Relaxed structures from a DFT study of interstitial Co in Al2O3 (R-3c)

They can include metastable forms and reference structures, such as a clean host or a free molecule. Learned potentials proposed many of the starting structures, and made any amorphous part.

A periodic cell (Al76CoO114, charge +1, net moment 2 μB), relaxed in HSE06:
191
Lattice="4.7596 10.9917 -4.3321 7.1393 -9.6178 -4.3321 -11.8989 -1.374 -4.3321" pbc="T T T"
Al -0.021 -0.017 -11.084
Al 2.38 1.372 -10.847
Al -0.005 -2.758 -10.595
Al -2.384 1.374 -10.592
O -3.112 -2.865 -9.751
O 1.645 -2.879 -9.75
O 1.454 -0.061 -9.796
O -3.304 -0.002 -9.75
O 4.084 1.287 -9.796
O 1.602 2.89 -9.796
O -0.934 4.134 -9.75
O -3.108 -5.383 -9.748
O -0.925 -4.125 -9.75
O -0.741 -1.271 -9.749
O 4.033 -1.254 -9.748
O 6.229 -0.009 -9.749
O -0.721 1.253 -9.748
O -3.107 2.859 -9.747
O -3.113 5.385 -9.745
Al -4.759 -5.493 -8.908
Al 0 -5.495 -8.908
Al -2.398 -1.384 -8.909
Al 2.386 -1.43 -8.91
Al 7.156 -1.388 -8.909
Al -4.757 2.748 -8.904
Al -0.049 2.768 -8.91
Al 4.803 2.778 -8.91
Al -2.377 6.867 -8.908
Co 2.38 1.372 -8.666
Al -4.773 -8.237 -8.437
Al -2.38 -4.121 -8.428
Al 2.378 -4.144 -8.423
Al -4.757 0 -8.424
Al -0.043 -0.034 -8.422
Al 4.809 -0.024 -8.422
Al 9.517 -0.004 -8.428
Al -2.396 4.132 -8.423
Al 2.374 4.174 -8.422
Al -4.761 8.226 -8.437
O -3.847 -9.638 -7.631
O -6.408 -8.358 -7.577
O -1.661 -8.34 -7.631
O -4.032 -6.758 -7.59
O 0.727 -6.762 -7.577
O -6.216 -5.497 -7.583
O -1.455 -5.492 -7.584
O 3.303 -5.503 -7.581
O -4.03 -4.236 -7.583
O 0.728 -4.237 -7.582
O 5.488 -4.238 -7.582
O 3.108 -2.652 -7.583
O -6.409 -2.641 -7.582
O -1.652 -2.636 -7.585
O 7.873 -2.641 -7.586
O -3.841 -1.379 -7.586
O 0.932 -1.373 -7.584
O 5.694 -1.39 -7.582
O 10.441 -1.375 -7.583
O -6.405 -0.118 -7.582
O -1.669 -0.117 -7.582
O 7.867 -0.115 -7.585
O -4.033 1.486 -7.582
O 5.481 1.491 -7.584
O 10.242 1.483 -7.584
O -6.214 2.747 -7.584
O 8.064 2.746 -7.582
O -1.469 2.753 -7.583
O -4.035 4.01 -7.581
O 0.727 3.998 -7.584
O 5.501 4.015 -7.583
O -6.411 5.606 -7.583
O -1.652 5.607 -7.582
O 3.115 5.623 -7.582
O -3.837 6.87 -7.577
O 0.925 6.868 -7.585
O -6.411 8.128 -7.59
O -1.647 8.125 -7.584
O -4.01 9.728 -7.631
O 3.158 -0.146 -7.536
O 0.676 1.457 -7.536
O 3.306 2.805 -7.536
Al -2.382 -6.846 -6.752
Al -2.355 9.605 -6.752
Al -7.139 -6.869 -6.739
Al 2.383 -6.873 -6.739
Al -4.756 -2.751 -6.742
Al -0.004 -2.753 -6.74
Al 4.765 -2.758 -6.737
Al 9.519 -2.747 -6.742
Al -7.122 1.376 -6.743
Al -2.389 1.372 -6.737
Al 7.144 1.37 -6.74
Al -4.762 5.492 -6.739
Al -0.001 5.499 -6.74
Al 4.765 5.502 -6.737
Al 2.38 1.372 -6.485
Al 2.39 -9.62 -6.263
Al -4.764 -5.489 -6.263
Al 0.004 -5.494 -6.26
Al 4.757 -5.497 -6.258
Al -7.127 -1.389 -6.257
Al -2.382 -1.375 -6.26
Al 7.14 -1.379 -6.26
Al -4.757 2.748 -6.258
Al -9.514 2.762 -6.257
Al -2.379 6.863 -6.259
Al 2.383 6.869 -6.26
Al 7.14 6.865 -6.258
Al 2.383 -1.402 -6.248
Al -0.024 2.757 -6.248
Al 4.781 2.762 -6.248
O 4.033 -9.733 -5.418
O 1.67 -8.131 -5.418
O 6.406 -8.13 -5.417
O -0.932 -6.875 -5.416
O 3.842 -6.869 -5.413
O -3.108 -5.596 -5.417
O 1.652 -5.611 -5.415
O 6.409 -5.607 -5.418
O -5.488 -4.009 -5.418
O -0.728 -4.01 -5.418
O 4.03 -4.012 -5.417
O -8.062 -2.756 -5.417
O 1.456 -2.755 -5.416
O 6.217 -2.751 -5.417
O -3.303 -2.745 -5.419
O -10.252 -1.497 -5.438
O -5.486 -1.49 -5.415
O -0.727 -1.486 -5.423
O 4.032 -1.49 -5.41
O -7.858 0.111 -5.438
O -3.109 0.111 -5.417
O 1.662 0.092 -5.369
O 6.409 0.111 -5.423
O -10.447 1.38 -5.438
O -5.679 1.372 -5.418
O -0.925 1.372 -5.41
O 3.848 1.39 -5.369
O -7.862 2.637 -5.417
O -3.108 2.635 -5.417
O 1.631 2.634 -5.369
O 6.417 2.635 -5.416
O -5.488 4.226 -5.413
O -0.732 4.236 -5.416
O 4.032 4.234 -5.41
O -3.304 5.494 -5.415
O 1.458 5.491 -5.423
O 6.218 5.493 -5.417
O -0.727 6.755 -5.418
O 4.032 6.756 -5.417
O 1.656 8.352 -5.419
O 6.409 8.351 -5.418
O 3.835 9.615 -5.415
Al -9.519 -0.002 -4.692
Al 4.758 -8.247 -4.576
Al -2.378 -4.104 -4.577
Al 2.38 -4.127 -4.572
Al -4.755 -0.004 -4.576
Al -0.014 -0.009 -4.563
Al 4.773 -0.011 -4.563
Al -2.382 4.121 -4.572
Al 2.381 4.136 -4.563
Al 4.756 8.239 -4.576
Al 2.398 -6.863 -4.091
Al -4.757 -2.751 -4.096
Al 0.001 -2.752 -4.092
Al 4.76 -2.755 -4.091
Al -7.124 1.379 -4.105
Al -2.383 1.374 -4.091
Al -0.002 5.495 -4.092
Al 4.764 5.496 -4.091
Al 2.38 1.372 -3.976
O 0.925 -4.123 -3.25
O -1.651 -2.856 -3.254
O 3.108 -2.865 -3.252
O -4.031 -1.265 -3.251
O 0.723 -1.267 -3.25
O -6.214 -0.002 -3.258
O -1.46 -0.002 -3.25
O -4.03 1.259 -3.251
O -1.653 2.86 -3.252
O 0.923 4.126 -3.25
O 3.11 5.385 -3.25
O 3.113 -5.383 -3.249
O 3.308 -0.01 -3.23
O 0.719 1.259 -3.23
O 3.113 2.867 -3.23
Al -2.382 -1.378 -2.41
Al 2.375 -1.392 -2.411
Al -0.011 2.759 -2.411
Al -0.017 -0.006 -1.924

A periodic cell (Al76CoO114, net moment 1 μB), relaxed in HSE06:
191
Lattice="4.7596 10.9917 -4.3321 7.1393 -9.6178 -4.3321 -11.8989 -1.374 -4.3321" pbc="T T T"
Al -0.032 -0.031 -11.078
Al 2.295 1.555 -10.825
Al -0.015 -2.76 -10.593
Al -2.382 1.375 -10.589
O -3.105 -5.388 -9.753
O -0.926 -4.132 -9.752
O -0.818 -1.314 -9.761
O 1.284 -0.246 -9.78
O -0.734 1.252 -9.758
O 1.557 3.056 -9.839
O -3.123 -2.877 -9.743
O 1.64 -2.919 -9.749
O 4.05 -1.289 -9.733
O -3.31 0.001 -9.743
O 6.265 -0.039 -9.737
O 4.215 1.263 -9.742
O -3.108 2.859 -9.744
O -0.942 4.137 -9.746
O -3.117 5.387 -9.737
Al -4.758 -5.49 -8.909
Al 0.002 -5.496 -8.908
Al 2.376 -1.462 -8.926
Al -2.416 -1.39 -8.903
Al 7.164 -1.4 -8.904
Co 2.493 0.912 -8.867
Al -4.754 2.748 -8.9
Al -0.012 2.75 -8.928
Al 4.8 2.768 -8.897
Al -2.387 6.873 -8.897
Al -4.783 -8.223 -8.447
Al 2.385 -4.156 -8.419
Al -2.382 -4.112 -8.43
Al -0.032 -0.068 -8.434
Al -4.763 0.003 -8.417
Al 4.819 -0.023 -8.383
Al 9.518 -0.011 -8.426
Al -2.381 4.125 -8.422
Al 2.37 4.141 -8.449
Al -4.767 8.246 -8.414
O -3.878 -9.616 -7.631
O -6.413 -8.352 -7.582
O -1.666 -8.285 -7.637
O 0.731 -6.762 -7.575
O -4.043 -6.727 -7.617
O -6.223 -5.493 -7.575
O -1.447 -5.471 -7.59
O 3.307 -5.514 -7.579
O -4.035 -4.223 -7.585
O 0.736 -4.243 -7.575
O 5.49 -4.246 -7.582
O 3.115 -2.662 -7.582
O 7.879 -2.653 -7.587
O -6.407 -2.638 -7.565
O -1.653 -2.641 -7.57
O -3.842 -1.374 -7.58
O 5.712 -1.406 -7.568
O 10.436 -1.392 -7.593
O -6.404 -0.117 -7.57
O -1.661 -0.123 -7.578
O 7.879 -0.124 -7.57
O -4.026 1.483 -7.575
O 0.729 1.454 -7.602
O 10.239 1.481 -7.59
O -6.213 2.743 -7.583
O -1.454 2.743 -7.587
O 3.303 2.744 -7.592
O 8.069 2.746 -7.576
O -4.029 4.005 -7.579
O 0.73 4.004 -7.581
O 5.499 4.01 -7.579
O -6.412 5.594 -7.584
O -1.651 5.608 -7.578
O 3.109 5.608 -7.586
O -3.845 6.873 -7.571
O 0.922 6.873 -7.576
O -6.432 8.112 -7.604
O -1.659 8.134 -7.575
O -4.045 9.77 -7.603
O 0.945 -1.392 -7.55
O 5.516 1.492 -7.547
O 3.281 -0.155 -7.319
Al -2.398 -6.777 -6.755
Al -7.14 -6.867 -6.733
Al 2.386 -6.884 -6.733
Al 0.006 -2.757 -6.729
Al 4.764 -2.765 -6.727
Al 9.519 -2.757 -6.743
Al -4.755 -2.745 -6.73
Al -7.13 1.375 -6.742
Al -2.375 1.369 -6.74
Al 7.157 1.366 -6.727
Al -4.764 5.484 -6.737
Al 0.005 5.492 -6.74
Al 4.758 5.492 -6.741
Al -2.391 9.619 -6.719
Al 2.403 1.372 -6.599
Al -4.771 -5.481 -6.256
Al 0.015 -5.495 -6.253
Al 4.758 -5.503 -6.26
Al -7.13 -1.384 -6.252
Al -2.375 -1.375 -6.255
Al 7.137 -1.386 -6.256
Al -4.752 2.738 -6.255
Al -0.002 2.748 -6.27
Al -9.514 2.754 -6.261
Al -2.37 6.857 -6.253
Al 2.383 6.861 -6.261
Al 7.137 6.865 -6.25
Al 2.38 -9.635 -6.249
Al 2.398 -1.39 -6.223
Al 4.784 2.745 -6.246
O 4.034 -9.738 -5.415
O 1.68 -8.128 -5.409
O 6.402 -8.131 -5.425
O -0.921 -6.864 -5.419
O 3.847 -6.874 -5.412
O 1.66 -5.613 -5.41
O 6.409 -5.607 -5.425
O -3.105 -5.53 -5.432
O -5.495 -4.003 -5.407
O -0.717 -4.008 -5.411
O 4.033 -4.026 -5.412
O 1.467 -2.758 -5.398
O 6.221 -2.76 -5.413
O -8.068 -2.746 -5.403
O -3.305 -2.732 -5.41
O -10.258 -1.494 -5.429
O -5.488 -1.485 -5.407
O -0.723 -1.489 -5.412
O 4.044 -1.525 -5.36
O -7.861 0.114 -5.427
O -3.105 0.11 -5.414
O 1.656 0.109 -5.372
O 6.41 0.104 -5.407
O -10.447 1.376 -5.437
O -5.677 1.369 -5.413
O -0.914 1.369 -5.422
O -7.859 2.638 -5.422
O -3.101 2.629 -5.417
O 1.645 2.632 -5.403
O 6.421 2.638 -5.401
O -5.484 4.209 -5.41
O -0.726 4.225 -5.419
O 4.032 4.227 -5.419
O -3.299 5.48 -5.416
O 1.463 5.486 -5.42
O 6.218 5.489 -5.413
O -0.719 6.74 -5.414
O 4.034 6.749 -5.421
O 1.665 8.344 -5.416
O 6.41 8.351 -5.414
O 3.835 9.612 -5.42
O 3.849 1.411 -5.345
Al -9.52 -0.008 -4.671
Al 4.759 -8.253 -4.574
Al -2.374 -4.094 -4.572
Al 2.387 -4.13 -4.563
Al -4.755 -0.005 -4.565
Al -0.003 -0.005 -4.568
Al 4.766 -0.01 -4.561
Al -2.373 4.113 -4.575
Al 2.383 4.122 -4.573
Al 4.757 8.234 -4.577
Al 2.398 -6.87 -4.087
Al 0.009 -2.753 -4.087
Al 4.761 -2.752 -4.078
Al -4.766 -2.748 -4.083
Al -7.124 1.379 -4.099
Al -2.381 1.368 -4.095
Al 0.001 5.486 -4.095
Al 4.764 5.489 -4.095
Al 2.383 1.369 -4.032
O -1.646 -2.861 -3.251
O -6.215 -0.003 -3.251
O -1.457 -0.004 -3.252
O -1.649 2.852 -3.256
O 0.924 4.118 -3.256
O 3.112 5.376 -3.255
O 3.112 -5.388 -3.242
O 0.925 -4.129 -3.244
O 3.109 -2.871 -3.235
O -4.028 -1.266 -3.248
O 0.727 -1.267 -3.244
O 3.305 -0.008 -3.227
O -4.027 1.255 -3.249
O 0.725 1.26 -3.238
O 3.107 2.863 -3.233
Al -2.38 -1.38 -2.406
Al 2.377 -1.39 -2.4
Al -0.006 2.75 -2.417
Al -0.014 -0.006 -1.929

A periodic cell (Al76CoO114, charge -1), relaxed in HSE06:
191
Lattice="4.7596 10.9917 -4.3321 7.1393 -9.6178 -4.3321 -11.8989 -1.374 -4.3321" pbc="T T T"
Al 0.012 0.061 -11.019
Al 2.466 1.407 -10.76
Al -2.457 1.377 -10.654
Al 0.005 -2.729 -10.602
O 1.707 -0.179 -10.201
O -0.876 1.325 -9.915
O -3.097 -5.379 -9.753
O -3.115 -2.866 -9.756
O -3.332 -0.015 -9.762
O 6.244 -0.008 -9.761
O 4.09 1.271 -9.802
O -3.143 2.873 -9.779
O 1.685 2.967 -9.811
O -0.935 4.122 -9.77
O -3.11 5.387 -9.751
O -0.917 -4.113 -9.749
O 1.648 -2.869 -9.739
O -0.732 -1.271 -9.711
O 4.072 -1.266 -9.749
Al -0.06 2.663 -8.994
Al -4.754 -5.495 -8.913
Al 0.008 -5.489 -8.91
Al -2.421 -1.385 -8.922
Al 7.154 -1.381 -8.916
Al 2.37 -1.336 -8.933
Al -4.762 2.75 -8.913
Al 4.762 2.744 -8.914
Al -2.383 6.871 -8.913
Co 1.482 0.978 -8.794
Al -4.765 -8.234 -8.444
Al -2.377 -4.123 -8.43
Al 2.38 -4.114 -8.424
Al -4.764 0.001 -8.434
Al 4.78 -0.02 -8.439
Al 9.528 0.001 -8.433
Al -2.379 4.117 -8.439
Al 2.36 4.11 -8.433
Al -4.768 8.267 -8.416
Al -0.085 -0.23 -8.201
O -3.813 -9.586 -7.652
O -6.446 -8.325 -7.661
O -1.626 -8.316 -7.636
O 0.743 -6.769 -7.59
O -4.031 -6.743 -7.606
O -6.215 -5.492 -7.589
O -1.449 -5.49 -7.591
O 3.306 -5.497 -7.591
O 0.733 -4.273 -7.571
O -4.03 -4.231 -7.593
O 5.494 -4.235 -7.589
O 3.125 -2.666 -7.577
O -6.407 -2.641 -7.588
O -1.662 -2.647 -7.568
O 7.881 -2.642 -7.589
O -3.856 -1.387 -7.593
O 5.709 -1.392 -7.591
O 10.434 -1.377 -7.583
O -6.4 -0.116 -7.593
O 7.872 -0.119 -7.592
O -4.032 1.488 -7.59
O 5.491 1.479 -7.596
O 10.241 1.479 -7.624
O -1.473 2.74 -7.604
O 8.041 2.734 -7.601
O -6.21 2.751 -7.59
O 3.325 2.761 -7.567
O -4.031 4.017 -7.588
O 0.725 4.013 -7.586
O 5.501 4.009 -7.583
O -6.406 5.605 -7.582
O -1.653 5.607 -7.59
O 3.106 5.602 -7.583
O -3.838 6.888 -7.581
O 0.926 6.871 -7.585
O -6.453 8.118 -7.633
O -1.636 8.123 -7.593
O 0.917 -1.542 -7.478
O 3.213 -0.189 -7.502
O -1.723 -0.133 -7.543
O 0.681 1.493 -7.25
Al -7.139 -6.872 -6.756
Al -2.375 -6.841 -6.753
Al -7.124 1.376 -6.754
Al 7.122 1.353 -6.75
Al 0.005 5.49 -6.758
Al -2.351 9.614 -6.763
Al 2.393 -6.874 -6.748
Al -4.766 -2.757 -6.747
Al -0.024 -2.838 -6.684
Al 4.766 -2.755 -6.746
Al 9.527 -2.746 -6.744
Al 2.42 1.344 -6.677
Al -2.386 1.399 -6.727
Al -4.757 5.505 -6.739
Al 4.758 5.488 -6.741
Al 2.388 -9.617 -6.267
Al -4.758 -5.5 -6.263
Al 0.019 -5.526 -6.26
Al 4.766 -5.5 -6.264
Al -7.134 -1.378 -6.267
Al 7.137 -1.385 -6.274
Al -9.503 2.758 -6.265
Al -4.757 2.759 -6.268
Al 4.763 2.754 -6.266
Al -2.371 6.87 -6.261
Al 2.384 6.863 -6.26
Al 7.139 6.868 -6.254
Al -2.399 -1.382 -6.241
Al 2.384 -1.427 -6.243
Al 0.02 2.776 -6.221
O -7.847 0.136 -5.462
O -10.432 1.388 -5.451
O 4.032 -9.732 -5.435
O 1.659 -8.134 -5.424
O 6.417 -8.127 -5.442
O -0.899 -6.863 -5.419
O 3.836 -6.878 -5.437
O -3.106 -5.57 -5.432
O 1.662 -5.618 -5.417
O 6.422 -5.601 -5.435
O -5.488 -4.013 -5.424
O -0.725 -4.036 -5.406
O 4.04 -4.026 -5.413
O -8.054 -2.759 -5.439
O -3.306 -2.752 -5.414
O 1.461 -2.789 -5.367
O 6.226 -2.756 -5.425
O -10.244 -1.488 -5.441
O -5.486 -1.489 -5.423
O -0.739 -1.497 -5.399
O 4.042 -1.517 -5.396
O -3.12 0.11 -5.412
O 1.688 0.069 -5.364
O 6.4 0.099 -5.431
O -5.668 1.379 -5.428
O -0.952 1.384 -5.373
O 3.856 1.378 -5.401
O -3.114 2.644 -5.421
O 6.407 2.633 -5.422
O -7.849 2.652 -5.428
O -5.483 4.235 -5.42
O -0.731 4.242 -5.413
O 4.043 4.241 -5.413
O -3.298 5.497 -5.425
O 1.464 5.496 -5.417
O 6.216 5.498 -5.414
O -0.716 6.753 -5.426
O 4.033 6.76 -5.416
O 1.658 8.35 -5.423
O 6.416 8.354 -5.422
O 3.832 9.609 -5.437
O 1.681 2.656 -5.342
Al -9.507 0.009 -4.654
Al 4.774 -8.25 -4.602
Al -2.379 -4.127 -4.568
Al 2.392 -4.142 -4.56
Al -4.755 -0.002 -4.579
Al 0.008 -0.002 -4.572
Al 4.76 -0.013 -4.577
Al -2.384 4.126 -4.575
Al 2.396 4.134 -4.564
Al 4.764 8.252 -4.579
Al 2.38 -6.876 -4.106
Al -4.754 -2.752 -4.101
Al 0.014 -2.754 -4.068
Al 4.761 -2.755 -4.096
Al -7.115 1.38 -4.119
Al -2.372 1.37 -4.089
Al 2.387 1.383 -4.07
Al 0.006 5.497 -4.101
Al 4.77 5.505 -4.097
O -8.677 -1.215 -3.403
O 3.104 -5.388 -3.258
O -1.648 -2.87 -3.253
O -4.023 -1.269 -3.26
O -6.19 0.005 -3.272
O -4.02 1.262 -3.256
O -1.649 2.866 -3.253
O 3.12 5.39 -3.252
O 0.921 -4.135 -3.235
O 3.114 -2.872 -3.246
O 0.73 -1.269 -3.241
O -1.455 -0.007 -3.248
O 3.314 0 -3.244
O 0.732 1.259 -3.247
O 3.128 2.871 -3.239
O 0.93 4.137 -3.249
Al -2.377 -1.38 -2.413
Al 2.389 -1.383 -2.407
Al 0.008 2.756 -2.421
Al -0.002 -0.005 -1.933
